Relaxed point defects in NbAlCl8 (Immm)

Each is one defect in a periodic cell, named by the atoms that it adds and removes. Nearby atoms may have rearranged, and its site needn't be the most stable one. Unless it was free, the lattice is the bulk crystal's, which may come from another functional.

One Cl vacancy (Al6Cl47Nb6, charge +1), loosely relaxed in r2SCAN+rVV10:
59
Lattice="0 0 9.9531 -7.2375 11.148 4.9765 -7.2375 -11.148 4.9765" pbc="T T T"
Cl -1.684 -0.061 2.271
Cl -3.829 -5.459 4.978
Nb -5.25 -3.685 4.98
Cl -3.797 -1.939 4.982
Cl -3.79 1.99 4.979
Cl -7.235 2.072 4.977
Nb -5.258 3.719 4.977
Cl -3.865 5.515 4.977
Cl -7.18 9.406 4.972
Cl -9.02 -3.775 7.302
Cl -5.508 -3.683 7.303
Cl -9.031 3.633 7.3
Cl -5.528 3.732 7.297
Cl -9.118 7.396 7.319
Cl -9.108 -7.483 7.359
Cl -5.489 -7.302 7.397
Cl -8.938 -0.151 7.36
Cl -5.326 0.02 7.395
Cl -5.492 7.47 7.459
Cl -1.684 -0.055 7.678
Al -7.314 -7.343 8.385
Al -7.141 -0.067 8.39
Al -7.345 7.368 8.391
Cl -11.116 -1.908 9.95
Cl -3.463 -1.791 9.949
Cl -7.248 -8.98 9.954
Cl -7.382 -5.727 9.953
Cl -7.109 -1.693 9.957
Nb -12.628 -0.231 9.953
Nb -2.14 0.027 9.951
Cl -7.25 1.556 9.957
Cl -3.559 1.746 9.955
Cl -7.359 5.744 9.951
Cl -7.413 9.005 9.951
Al -7.315 -7.343 11.522
Al -7.139 -0.069 11.525
Al -7.343 7.368 11.511
Cl -11.926 0.725 11.835
Cl -5.49 7.467 12.442
Cl -9.11 -7.481 12.548
Cl -5.492 -7.299 12.512
Cl -5.322 0.019 12.516
Cl -9.016 -3.768 12.608
Cl -5.506 -3.679 12.611
Cl -8.935 -0.15 12.556
Cl -9.031 3.632 12.605
Cl -5.526 3.731 12.61
Cl -9.115 7.395 12.585
Cl -7.246 -9.649 14.93
Cl -10.722 -5.508 14.929
Cl -7.25 -5.343 14.932
Nb -9.264 -3.768 14.931
Cl -7.264 -2.116 14.935
Cl -10.682 -1.983 14.933
Cl -10.684 1.869 14.93
Nb -9.263 3.663 14.929
Cl -7.302 5.313 14.929
Cl -10.722 5.399 14.928
Cl -11.923 0.732 18.028

One Al vacancy (Al5Cl48Nb6, charge -3), relaxed in r2SCAN+rVV10:
59
Lattice="0 0 9.9531 -7.2375 11.148 4.9765 -7.2375 -11.148 4.9765" pbc="T T T"
Cl -1.709 0 2.295
Nb -5.251 -3.691 4.944
Cl -3.829 -1.954 4.938
Cl -3.829 1.952 4.937
Nb -5.252 3.688 4.946
Cl -3.785 -5.479 4.952
Cl -3.786 5.475 4.954
Cl -8.973 -3.734 7.268
Cl -5.506 -3.731 7.271
Cl -8.973 3.73 7.271
Cl -5.505 3.726 7.273
Cl -9.055 -7.429 7.389
Cl -5.42 -7.429 7.39
Cl -9.055 7.429 7.39
Cl -5.421 7.427 7.39
Cl -8.982 -0.002 7.483
Cl -5.503 -0.003 7.484
Cl -1.785 0.002 7.601
Al -7.238 -7.388 8.372
Al -7.238 7.387 8.373
Al -7.244 -0.003 8.746
Cl -7.238 -9.03 9.934
Cl -7.239 -5.774 9.946
Cl -7.243 -1.778 9.946
Nb -12.451 -0.001 9.948
Nb -2.022 0.002 9.948
Cl -7.242 1.769 9.95
Cl -7.239 5.772 9.946
Cl -7.238 9.028 9.936
Cl -11.012 -1.739 9.988
Cl -3.46 -1.74 9.984
Cl -11.015 1.741 9.983
Cl -3.463 1.74 9.985
Al -7.239 -7.402 11.508
Al -7.238 7.399 11.51
Cl -12.767 0.001 12.247
Cl -9.062 -7.447 12.482
Cl -5.414 -7.445 12.481
Cl -9.062 7.444 12.484
Cl -5.414 7.442 12.483
Cl -9.008 -3.751 12.57
Cl -5.463 -3.746 12.571
Cl -9.006 3.749 12.572
Cl -5.466 3.743 12.573
Cl -9.519 -0.002 12.827
Cl -4.957 -0.001 12.826
Cl -7.24 -2.109 14.849
Cl -7.237 -9.516 14.874
Cl -10.692 -5.482 14.902
Cl -7.237 -5.382 14.906
Nb -9.225 -3.695 14.895
Cl -10.647 -1.959 14.887
Cl -10.647 1.956 14.889
Cl -7.24 2.105 14.852
Nb -9.225 3.691 14.897
Cl -7.237 5.379 14.91
Cl -10.691 5.478 14.906
Cl -7.236 9.517 14.874
Cl -12.691 -0.002 17.555

One Nb vacancy (Al6Cl48Nb5, charge -3), relaxed in r2SCAN+rVV10:
59
Lattice="0 0 9.9531 -7.2375 11.148 4.9765 -7.2375 -11.148 4.9765" pbc="T T T"
Cl -1.948 -0.031 2.374
Cl -3.911 -2.013 4.933
Cl -3.816 1.956 4.89
Nb -5.255 3.719 4.91
Cl -3.791 5.473 4.917
Cl -3.625 -5.421 4.965
Nb -5.234 -3.883 4.954
Cl -8.889 3.745 7.205
Cl -5.433 3.7 7.243
Cl -5.417 -7.646 7.266
Cl -9.013 -3.763 7.303
Cl -5.523 -3.836 7.281
Cl -8.92 0.041 7.301
Cl -5.357 -0.045 7.262
Cl -5.424 7.429 7.343
Cl -9.054 -7.469 7.445
Cl -9.063 7.443 7.442
Cl -1.87 -0.024 7.535
Al -7.186 -7.653 8.327
Cl -12.054 -0.262 8.324
Al -7.13 -0.007 8.323
Al -7.216 7.533 8.374
Cl -7.249 -9.238 9.932
Cl -7.089 -6.009 9.911
Cl -7.228 -1.661 9.866
Cl -3.676 -1.681 9.909
Nb -1.938 -0.036 9.938
Cl -7.079 1.576 9.907
Cl -3.609 1.67 9.911
Cl -10.119 2.941 9.897
Cl -7.2 5.873 9.934
Cl -7.232 9.11 9.983
Cl -12.094 -0.233 10.535
Al -7.218 -7.62 11.504
Al -7.232 -0.041 11.452
Al -7.262 7.474 11.53
Cl -9.079 -7.444 12.4
Cl -9.072 -0.027 12.386
Cl -5.453 3.73 12.531
Cl -9.106 7.409 12.465
Cl -5.456 7.444 12.543
Cl -5.447 -7.681 12.564
Cl -5.532 -3.877 12.58
Cl -9.034 -3.752 12.591
Cl -5.485 -0.103 12.561
Cl -8.906 3.754 12.601
Cl -12.475 -0.169 12.897
Cl -7.535 -9.519 14.928
Cl -10.661 -5.504 14.925
Cl -7.257 -5.412 14.922
Nb -9.258 -3.691 14.923
Cl -7.297 -2.149 14.905
Cl -10.649 1.92 14.881
Cl -7.203 2.097 14.859
Nb -9.278 3.721 14.883
Cl -7.19 5.358 14.885
Cl -10.721 5.486 14.899
Cl -7.619 9.373 14.923
Cl -10.711 -1.975 14.962

One Nb vacancy (Al6Cl48Nb5, charge -2, atomic moments summing to 0.8 μB), relaxed in r2SCAN+rVV10:
59
Lattice="0 0 9.9531 -7.2375 11.148 4.9765 -7.2375 -11.148 4.9765" pbc="T T T"
Cl -1.896 -0.005 2.393
Cl -3.803 -5.602 4.919
Nb -5.242 -3.862 4.933
Cl -3.824 -2.092 4.919
Cl -3.816 1.979 4.935
Nb -5.252 3.734 4.953
Cl -7.24 5.35 4.981
Cl -3.819 5.5 4.953
Cl -5.458 -7.508 7.341
Cl -8.986 -3.765 7.283
Cl -5.493 -3.836 7.252
Cl -5.316 -0.07 7.271
Cl -8.89 -0.019 7.327
Cl -8.96 3.712 7.281
Cl -5.474 3.719 7.281
Cl -5.42 7.517 7.327
Cl -9.08 7.419 7.415
Cl -9.108 -7.436 7.451
Cl -1.794 -0.037 7.561
Al -7.089 -0.031 8.337
Al -7.229 7.543 8.334
Al -7.251 -7.572 8.361
Cl -7.271 -9.199 9.924
Cl -7.15 -1.668 9.896
Cl -3.567 -1.705 9.927
Cl -7.063 1.571 9.916
Cl -3.598 1.644 9.915
Cl -7.181 5.893 9.901
Cl -7.239 9.135 9.937
Cl -7.179 -5.955 9.965
Nb -1.894 -0.01 9.956
Cl -10.462 2.209 10.076
Cl -12.035 0.032 10.286
Al -7.263 -7.603 11.522
Al -7.158 -0.049 11.478
Al -7.252 7.502 11.498
Cl -9.117 -7.467 12.436
Cl -9.092 7.397 12.441
Cl -8.978 -0.085 12.454
Cl -5.453 7.467 12.522
Cl -5.47 -7.66 12.55
Cl -5.527 -3.852 12.566
Cl -9.016 -3.771 12.59
Cl -5.401 -0.068 12.572
Cl -12.367 0.064 12.587
Cl -8.965 3.739 12.626
Cl -5.501 3.74 12.582
Cl -7.549 -9.43 14.947
Cl -10.694 -5.508 14.922
Cl -7.275 -5.426 14.902
Nb -9.256 -3.742 14.914
Cl -7.234 -2.184 14.894
Cl -10.661 -1.974 14.931
Cl -10.649 1.916 14.925
Cl -7.223 2.097 14.908
Nb -9.264 3.698 14.925
Cl -10.71 5.453 14.941
Cl -7.49 9.45 14.975
Cl -12.132 -0.19 18.026

One interstitial Cl atom (Al6Cl49Nb6, charge +1), loosely relaxed in r2SCAN+rVV10:
61
Lattice="0 0 9.9531 -7.2375 11.148 4.9765 -7.2375 -11.148 4.9765" pbc="T T T"
Cl -1.657 0.012 2.3
Cl -3.887 -5.492 4.885
Nb -5.297 -3.712 4.924
Cl -3.812 -1.998 4.912
Nb -5.199 3.662 5.025
Cl -7.188 9.446 5.013
Cl -3.756 1.94 5.059
Cl -3.858 5.479 5.05
Cl -5.521 -3.726 7.246
Cl -9.035 -3.772 7.285
Cl -5.34 -0.073 7.297
Cl -5.589 3.694 7.323
Cl -9.21 -7.453 7.353
Cl -5.581 -7.321 7.434
Cl -8.975 -0.077 7.37
Cl -9.093 3.663 7.434
Cl -9.086 7.433 7.373
Cl -5.463 7.463 7.396
Cl -1.705 -0.044 7.662
Al -7.135 -0.131 8.33
Al -7.418 -7.373 8.387
Al -7.281 7.456 8.394
Cl -11.075 1.691 9.485
Cl -7.375 -9.026 9.933
Cl -11.014 -1.858 9.9
Cl -7.095 -1.764 9.887
Nb -12.555 -0.214 9.877
Cl -7.087 1.482 9.91
Cl -3.523 1.756 9.946
Cl -7.47 -5.764 9.966
Cl -3.39 -1.754 9.984
Nb -2.047 0.07 9.957
Cl -7.299 5.825 9.952
Cl -7.278 9.085 9.956
Cl -9.987 2.783 11.186
Al -7.368 -7.405 11.509
Al -7.11 -0.156 11.473
Al -7.297 7.454 11.52
Cl -12.408 0.247 12.13
Cl -5.495 -7.392 12.398
Cl -8.94 -0.201 12.446
Cl -5.33 -0.035 12.529
Cl -5.484 7.397 12.525
Cl -9.11 7.488 12.526
Cl -9.136 -7.479 12.587
Cl -9.078 -3.782 12.595
Cl -5.58 -3.713 12.553
Cl -8.793 3.998 12.598
Cl -5.473 3.675 12.677
Cl -10.568 1.997 14.683
Cl -7.226 -9.585 14.888
Cl -10.787 -5.492 14.934
Cl -7.305 -5.361 14.897
Nb -9.308 -3.769 14.917
Cl -7.298 -2.127 14.9
Cl -10.704 -1.969 14.928
Cl -7.278 2.108 14.943
Cl -7.305 5.331 14.951
Cl -10.69 5.446 14.957
Nb -9.211 3.749 15.126
Cl -12.684 -0.038 17.51

One interstitial Cl atom (Al6Cl49Nb6, charge -1), loosely relaxed in r2SCAN+rVV10:
61
Lattice="0 0 9.9531 -7.2375 11.148 4.9765 -7.2375 -11.148 4.9765" pbc="T T T"
Cl -1.687 0.085 2.448
Cl -3.732 1.823 4.403
Nb -5.192 3.56 4.695
Cl -3.892 5.428 4.758
Cl -3.749 -5.506 5.034
Cl -7.236 -5.36 4.994
Nb -5.195 -3.763 4.987
Cl -3.753 -2.022 4.951
Cl -7.23 5.109 5.038
Cl -7.234 -9.368 5.126
Cl -7.237 9.699 5.095
Cl -9.487 3.209 6.945
Cl -4.964 3.194 6.936
Cl -9.011 -3.731 7.305
Cl -5.466 -3.729 7.304
Cl -9.032 -7.293 7.397
Cl -5.438 -7.294 7.397
Cl -9.063 -0.163 7.367
Cl -5.412 -0.171 7.375
Cl -8.976 7.206 7.535
Cl -5.495 7.22 7.535
Cl -1.794 0.267 7.792
Al -7.234 6.343 8.344
Al -7.235 -7.317 8.417
Al -7.24 -0.231 8.351
Cl -7.22 4.241 8.545
Cl -7.239 -1.896 9.895
Cl -7.236 -8.943 9.973
Cl -7.232 -5.689 9.986
Cl -7.24 1.336 9.962
Cl -11.069 -1.651 10.121
Cl -3.403 -1.643 10.124
Nb -12.465 0.137 10.102
Nb -2.008 0.144 10.103
Cl -10.979 1.868 10.145
Cl -3.496 1.873 10.142
Cl -7.239 9.733 10.224
Cl -7.249 6.338 10.576
Al -7.233 -7.33 11.541
Al -7.238 -0.291 11.487
Al -7.239 8.225 11.7
Cl -5.583 3.696 12.349
Cl -12.775 0.08 12.401
Cl -8.89 3.692 12.355
Cl -9.046 -7.335 12.53
Cl -5.42 -7.338 12.531
Cl -9.035 -0.256 12.502
Cl -5.439 -0.257 12.498
Cl -9.016 -3.799 12.619
Cl -5.455 -3.802 12.619
Cl -5.432 7.906 12.746
Cl -9.045 7.915 12.753
Cl -10.735 1.828 14.37
Cl -7.233 1.962 14.736
Nb -9.272 3.565 14.655
Cl -10.57 5.433 14.713
Nb -9.279 -3.764 14.94
Cl -7.238 -2.163 14.924
Cl -10.721 -2.025 14.905
Cl -10.722 -5.511 14.984
Cl -12.68 0.26 17.744

One interstitial Cl atom (Al6Cl49Nb6, charge +2, atomic moments summing to 0.8 μB), relaxed in r2SCAN+rVV10:
61
Lattice="0 0 9.9531 -7.2375 11.148 4.9765 -7.2375 -11.148 4.9765" pbc="T T T"
Cl -1.659 0.013 2.293
Cl -3.887 -5.499 4.874
Nb -5.278 -3.703 4.95
Cl -3.796 -2.003 4.924
Cl -3.757 1.946 5.034
Nb -5.193 3.671 5.017
Cl -3.853 5.482 5.036
Cl -7.194 9.416 5.01
Cl -9.202 -7.422 7.337
Cl -9.007 -3.769 7.253
Cl -5.536 -3.732 7.253
Cl -5.342 -0.072 7.287
Cl -5.592 3.681 7.308
Cl -5.584 -7.307 7.387
Cl -8.979 -0.092 7.379
Cl -9.091 7.435 7.374
Cl -5.46 7.457 7.382
Cl -9.107 3.661 7.49
Cl -1.701 -0.054 7.665
Al -7.128 -0.127 8.333
Al -7.408 -7.378 8.381
Al -7.278 7.457 8.384
Cl -11.067 1.691 9.513
Cl -7.364 -9.028 9.92
Cl -11.003 -1.85 9.903
Cl -7.096 -1.756 9.9
Nb -12.591 -0.253 9.884
Cl -7.083 1.492 9.909
Cl -3.534 1.765 9.942
Cl -7.287 5.821 9.942
Cl -7.45 -5.77 9.959
Cl -3.403 -1.75 9.985
Nb -2.067 0.077 9.957
Cl -7.272 9.084 9.951
Cl -9.973 2.74 11.217
Al -7.362 -7.414 11.504
Al -7.088 -0.14 11.47
Al -7.281 7.451 11.507
Cl -12.418 0.238 12.131
Cl -5.498 -7.392 12.416
Cl -8.933 -0.151 12.456
Cl -5.473 7.398 12.523
Cl -9.102 7.456 12.516
Cl -9.132 -7.47 12.585
Cl -9.056 -3.766 12.58
Cl -5.605 -3.702 12.578
Cl -5.327 -0.044 12.551
Cl -8.817 3.991 12.594
Cl -5.51 3.677 12.668
Cl -10.581 2.009 14.718
Cl -7.227 -9.592 14.888
Cl -10.805 -5.49 14.911
Cl -7.312 -5.359 14.89
Nb -9.333 -3.781 14.887
Cl -7.29 -2.113 14.899
Cl -10.698 -1.965 14.918
Cl -7.304 2.114 14.933
Cl -7.321 5.324 14.959
Cl -10.674 5.444 14.954
Nb -9.21 3.743 15.196
Cl -12.661 -0.018 17.526

One interstitial Al atom (Al7Cl48Nb6, charge +3), loosely relaxed in r2SCAN+rVV10:
61
Lattice="0 0 9.9531 -7.2375 11.148 4.9765 -7.2375 -11.148 4.9765" pbc="T T T"
Cl -1.771 0.027 2.336
Nb -5.172 -3.541 4.878
Nb -5.182 3.618 4.866
Cl -7.241 -9.505 4.988
Cl -7.235 -1.774 5.038
Cl -3.782 -1.779 4.97
Cl -7.243 1.856 5.028
Cl -3.795 1.854 4.956
Cl -7.24 9.549 4.997
Cl -7.232 -5.022 5.11
Cl -7.241 5.105 5.094
Cl -3.824 -5.275 5.171
Cl -3.828 5.348 5.17
Cl -9.064 -7.309 7.446
Cl -5.43 -7.306 7.435
Cl -8.895 -3.251 7.368
Cl -5.583 -3.251 7.373
Cl -8.817 0.042 7.395
Cl -5.669 0.048 7.4
Cl -8.9 3.337 7.357
Cl -5.591 3.34 7.361
Cl -5.419 7.366 7.447
Al -7.24 -1.627 7.466
Al -7.247 1.712 7.459
Cl -9.056 7.367 7.453
Cl -1.764 0.016 7.633
Al -7.244 -7.378 8.451
Al -7.236 7.441 8.459
Cl -7.241 -1.785 9.788
Cl -7.248 1.883 9.786
Cl -3.431 1.797 9.947
Cl -7.237 -8.992 10.025
Cl -7.24 -5.739 10.02
Cl -11.043 -1.748 9.964
Cl -3.435 -1.748 9.957
Nb -12.484 0.021 9.966
Nb -1.997 0.024 9.964
Cl -11.052 1.796 9.95
Cl -7.233 5.803 10.03
Cl -7.233 9.056 10.031
Al -7.239 0.052 11.091
Al -7.236 -7.376 11.597
Al -7.231 7.442 11.605
Cl -8.992 0.048 12.225
Cl -5.484 0.047 12.221
Cl -12.715 0.027 12.292
Cl -9.052 -7.296 12.611
Cl -5.418 -7.29 12.606
Cl -8.954 -3.544 12.597
Cl -5.503 -3.538 12.603
Cl -8.969 3.632 12.582
Cl -5.508 3.626 12.59
Cl -9.049 7.359 12.615
Cl -5.412 7.357 12.614
Nb -9.293 -3.538 14.823
Nb -9.299 3.622 14.81
Cl -10.688 -1.781 14.903
Cl -10.687 1.859 14.892
Cl -10.638 -5.275 15.12
Cl -10.652 5.353 15.113
Cl -12.713 0.012 17.588

One interstitial Al atom (Al7Cl48Nb6, charge +2, atomic moments summing to 0.9 μB), loosely relaxed in r2SCAN+rVV10:
61
Lattice="0 0 9.9531 -7.2375 11.148 4.9765 -7.2375 -11.148 4.9765" pbc="T T T"
Cl -1.756 0.031 2.328
Nb -5.186 -3.543 4.866
Cl -3.802 1.839 4.941
Nb -5.197 3.611 4.859
Cl -7.24 -9.499 4.979
Cl -7.241 -1.773 5.045
Cl -3.803 -1.76 4.953
Cl -7.241 1.852 5.038
Cl -7.24 9.552 4.988
Cl -7.232 -5.029 5.124
Cl -7.241 5.109 5.113
Cl -3.823 -5.291 5.17
Cl -3.836 5.36 5.166
Cl -9.059 -7.33 7.444
Cl -5.433 -7.329 7.436
Cl -8.901 -3.249 7.386
Cl -5.572 -3.249 7.393
Cl -8.807 0.04 7.412
Cl -5.672 0.046 7.417
Cl -8.911 3.33 7.38
Cl -5.58 3.334 7.383
Cl -9.05 7.389 7.449
Cl -5.424 7.388 7.443
Al -7.234 -1.645 7.471
Al -7.243 1.729 7.466
Cl -1.759 0.021 7.63
Al -7.243 -7.381 8.453
Al -7.236 7.442 8.459
Cl -7.242 -1.786 9.806
Cl -7.247 1.876 9.802
Cl -3.426 1.796 9.947
Cl -7.241 -8.997 10.028
Cl -7.239 -5.744 10.019
Cl -11.048 -1.739 9.962
Cl -3.428 -1.741 9.958
Nb -12.486 0.026 9.961
Nb -1.995 0.027 9.959
Cl -11.056 1.797 9.952
Cl -7.231 5.808 10.028
Cl -7.234 9.06 10.031
Al -7.242 0.047 11.104
Al -7.238 -7.376 11.598
Al -7.231 7.442 11.604
Cl -8.999 0.045 12.229
Cl -5.481 0.043 12.224
Cl -12.728 0.031 12.284
Cl -9.05 -7.312 12.613
Cl -5.423 -7.317 12.608
Cl -8.965 -3.567 12.575
Cl -5.477 -3.59 12.57
Cl -8.984 3.662 12.563
Cl -5.489 3.665 12.565
Cl -9.045 7.382 12.615
Cl -5.418 7.382 12.617
Nb -9.28 -3.525 14.82
Nb -9.288 3.613 14.811
Cl -10.697 -1.769 14.892
Cl -10.685 1.842 14.886
Cl -10.627 -5.285 15.118
Cl -10.647 5.366 15.107
Cl -12.717 0.018 17.585

One interstitial Nb atom (Al6Cl48Nb7, charge +5), loosely relaxed in r2SCAN+rVV10:
61
Lattice="0 0 9.9531 -7.2375 11.148 4.9765 -7.2375 -11.148 4.9765" pbc="T T T"
Cl -1.764 0.047 2.274
Nb -5.131 -3.544 4.708
Nb -5.217 3.636 4.749
Cl -3.789 -1.757 4.799
Cl -3.895 1.86 5.044
Cl -7.208 -4.943 5.055
Cl -7.267 1.919 5.148
Cl -3.809 -5.233 5.206
Cl -7.255 5.074 5.151
Cl -3.867 5.326 5.161
Cl -8.831 -3.107 7.283
Cl -5.581 -3.065 7.267
Cl -9.071 -7.318 7.396
Cl -5.421 -7.304 7.365
Cl -9.027 7.337 7.38
Cl -5.411 7.337 7.392
Cl -9.056 3.422 7.505
Cl -5.506 3.421 7.528
Cl -1.787 0.049 7.571
Cl -8.792 0.049 7.666
Cl -5.713 0.078 7.705
Al -7.221 -1.7 7.947
Nb -7.284 1.961 7.915
Al -7.237 -7.414 8.382
Al -7.222 7.48 8.416
Cl -7.226 -9.036 9.948
Cl -11.043 -1.725 9.91
Cl -3.439 -1.718 9.904
Nb -12.502 0.041 9.912
Nb -1.977 0.048 9.904
Cl -11.048 1.825 9.925
Cl -3.428 1.833 9.906
Cl -7.229 -5.78 9.96
Cl -7.226 5.845 10
Cl -7.224 9.098 9.971
Cl -7.299 2.128 10.111
Cl -7.253 -2.123 10.156
Al -7.233 -7.432 11.521
Al -7.223 7.51 11.571
Al -7.241 -0.824 12.1
Cl -12.723 0.039 12.234
Cl -9.086 0.099 12.2
Cl -5.41 0.129 12.154
Cl -9.144 -3.774 12.448
Cl -5.299 -3.762 12.431
Cl -9.055 -7.327 12.538
Cl -9.065 3.704 12.483
Cl -5.436 3.682 12.498
Cl -5.418 -7.319 12.551
Cl -9.042 7.384 12.58
Cl -5.404 7.377 12.579
Cl -7.216 -1.771 14.325
Nb -9.298 -3.569 14.68
Nb -9.302 3.65 14.685
Cl -10.64 -1.782 14.798
Cl -7.238 -9.479 14.876
Cl -7.24 9.567 14.873
Cl -10.637 1.879 14.951
Cl -10.638 5.352 15.092
Cl -10.62 -5.26 15.174
Cl -12.683 0.053 17.53

One interstitial Nb atom (Al6Cl48Nb7, charge +4, atomic moments summing to 0.9 μB), loosely relaxed in r2SCAN+rVV10:
61
Lattice="0 0 9.9531 -7.2375 11.148 4.9765 -7.2375 -11.148 4.9765" pbc="T T T"
Cl -1.75 0.036 2.273
Nb -5.14 -3.555 4.738
Cl -3.803 -1.763 4.824
Nb -5.182 3.676 4.867
Cl -7.219 -4.978 5.036
Cl -3.844 1.879 5.023
Cl -7.249 5.136 5.099
Cl -3.795 5.385 5.092
Cl -3.802 -5.241 5.227
Cl -7.255 1.911 5.163
Cl -8.826 -3.15 7.274
Cl -5.618 -3.118 7.262
Cl -9.064 -7.341 7.386
Cl -5.427 -7.326 7.368
Cl -9.043 3.557 7.413
Cl -5.47 3.551 7.42
Cl -9.037 7.404 7.39
Cl -5.415 7.402 7.395
Cl -8.812 -0.002 7.648
Cl -1.774 0.034 7.572
Cl -5.673 0.021 7.685
Nb -7.257 1.898 7.847
Al -7.235 -1.658 7.931
Al -7.24 -7.427 8.387
Al -7.227 7.495 8.414
Cl -11.052 -1.737 9.906
Cl -3.423 -1.735 9.903
Nb -12.499 0.033 9.906
Nb -1.976 0.038 9.903
Cl -11.057 1.809 9.913
Cl -3.422 1.81 9.906
Cl -7.232 -9.045 9.958
Cl -7.239 -5.795 9.964
Cl -7.229 5.855 9.985
Cl -7.227 9.106 9.987
Cl -7.244 -2.141 10.15
Cl -7.28 2.221 10.05
Al -7.24 -7.439 11.536
Al -7.227 7.495 11.564
Al -7.241 -0.817 12.07
Cl -12.729 0.033 12.229
Cl -9.096 0.074 12.192
Cl -5.393 0.09 12.168
Cl -9.155 -3.789 12.461
Cl -5.296 -3.778 12.453
Cl -9.057 -7.342 12.552
Cl -5.432 -7.33 12.565
Cl -5.508 3.642 12.6
Cl -8.992 3.651 12.599
Cl -9.045 7.393 12.574
Cl -5.405 7.391 12.568
Cl -7.227 -1.794 14.326
Nb -9.306 -3.577 14.699
Cl -10.646 -1.786 14.799
Nb -9.326 3.684 14.818
Cl -7.239 -9.488 14.874
Cl -7.237 9.557 14.872
Cl -10.667 1.888 14.964
Cl -10.704 5.401 15.037
Cl -10.641 -5.266 15.18
Cl -12.699 0.036 17.528

Cl in place of one Al atom (Al5Cl49Nb6, charge -2), relaxed in r2SCAN+rVV10:
60
Lattice="0 0 9.9531 -7.2375 11.148 4.9765 -7.2375 -11.148 4.9765" pbc="T T T"
Cl -1.711 0 2.228
Cl -3.791 -5.505 4.916
Cl -3.793 5.504 4.915
Nb -5.239 -3.726 5.006
Nb -5.239 3.724 5.001
Cl -3.802 -1.984 5.064
Cl -3.801 1.983 5.056
Cl -7.232 2.162 5.14
Cl -7.231 -2.164 5.152
Cl -9.023 -3.867 7.334
Cl -5.437 -3.876 7.327
Cl -5.465 0.007 7.344
Cl -9.022 3.861 7.327
Cl -5.44 3.869 7.321
Cl -9.061 -7.488 7.369
Cl -5.413 -7.491 7.372
Cl -8.993 0.002 7.375
Cl -9.06 7.486 7.368
Cl -5.412 7.49 7.373
Cl -1.764 0.003 7.538
Al -7.237 -7.427 8.346
Al -7.237 7.426 8.347
Al -7.218 0.003 8.587
Cl -7.204 -1.814 9.721
Cl -7.21 1.818 9.726
Cl -7.239 -9.04 9.937
Cl -7.237 -5.783 9.894
Cl -11.032 -1.745 9.868
Cl -3.462 -1.745 9.877
Nb -12.46 0.001 9.863
Nb -2.036 0.002 9.868
Cl -11.032 1.746 9.868
Cl -3.462 1.749 9.881
Cl -7.237 5.782 9.895
Cl -7.24 9.04 9.937
Al -7.239 -7.387 11.479
Al -7.24 7.386 11.48
Cl -12.78 0 12.176
Cl -9.056 -7.385 12.467
Cl -5.422 -7.389 12.467
Cl -9.056 7.386 12.469
Cl -5.423 7.39 12.467
Cl -9.521 -0.003 12.551
Cl -7.256 -0.006 12.602
Cl -4.987 -0.006 12.571
Cl -8.967 3.638 12.649
Cl -5.51 3.647 12.644
Cl -8.964 -3.632 12.656
Cl -5.511 -3.644 12.651
Cl -7.247 -9.519 14.82
Cl -7.247 9.521 14.818
Cl -10.68 -5.495 14.878
Cl -7.237 -5.389 14.914
Cl -7.238 5.388 14.91
Cl -10.681 5.494 14.877
Nb -9.229 -3.718 14.966
Cl -10.663 -1.973 15.031
Cl -10.665 1.973 15.022
Nb -9.23 3.718 14.959
Cl -12.736 0.002 17.486

Cl in place of one Al atom (Al5Cl49Nb6, charge -1, atomic moments summing to 0.8 μB), relaxed in r2SCAN+rVV10:
60
Lattice="0 0 9.9531 -7.2375 11.148 4.9765 -7.2375 -11.148 4.9765" pbc="T T T"
Cl -1.741 0.007 2.226
Cl -3.794 5.491 4.94
Cl -3.8 -5.507 4.954
Cl -7.236 -5.375 4.978
Nb -5.235 -3.735 5.03
Nb -5.234 3.722 4.998
Cl -7.235 -2.141 5.131
Cl -3.789 -1.992 5.092
Cl -3.788 1.977 5.061
Cl -7.236 2.111 5.057
Cl -9.001 -3.83 7.345
Cl -5.47 -3.832 7.345
Cl -8.995 3.811 7.306
Cl -5.479 3.812 7.306
Cl -9.062 -7.49 7.365
Cl -5.414 -7.492 7.369
Cl -9.006 0.002 7.387
Cl -5.466 -0.002 7.381
Cl -9.062 7.482 7.365
Cl -5.413 7.483 7.367
Cl -1.751 -0.004 7.533
Al -7.239 -7.449 8.347
Al -7.238 7.441 8.347
Al -7.234 0.093 8.57
Cl -7.23 1.885 9.731
Cl -7.234 -1.705 9.803
Cl -7.241 -9.056 9.942
Cl -7.239 -5.798 9.891
Cl -11.019 -1.742 9.872
Cl -3.459 -1.742 9.872
Nb -12.455 0.005 9.853
Nb -2.025 0.006 9.852
Cl -11.031 1.758 9.853
Cl -3.451 1.758 9.852
Cl -7.238 5.792 9.891
Cl -7.24 9.05 9.94
Al -7.24 -7.398 11.481
Al -7.238 7.392 11.48
Cl -12.74 0.005 12.18
Cl -7.239 -0.185 12.342
Cl -9.055 -7.386 12.476
Cl -5.423 -7.388 12.473
Cl -9.051 7.386 12.481
Cl -5.425 7.388 12.479
Cl -9.403 0.018 12.591
Cl -5.077 0.02 12.6
Cl -8.975 3.662 12.638
Cl -5.498 3.665 12.638
Cl -5.501 -3.653 12.668
Cl -8.969 -3.65 12.668
Cl -7.241 -9.525 14.827
Cl -7.24 9.533 14.833
Cl -10.673 -5.502 14.908
Cl -7.237 5.361 14.911
Cl -10.681 5.489 14.894
Nb -9.236 -3.73 14.983
Cl -10.681 -1.987 15.045
Cl -10.684 1.975 15.014
Nb -9.239 3.721 14.951
Cl -12.731 -0.004 17.487
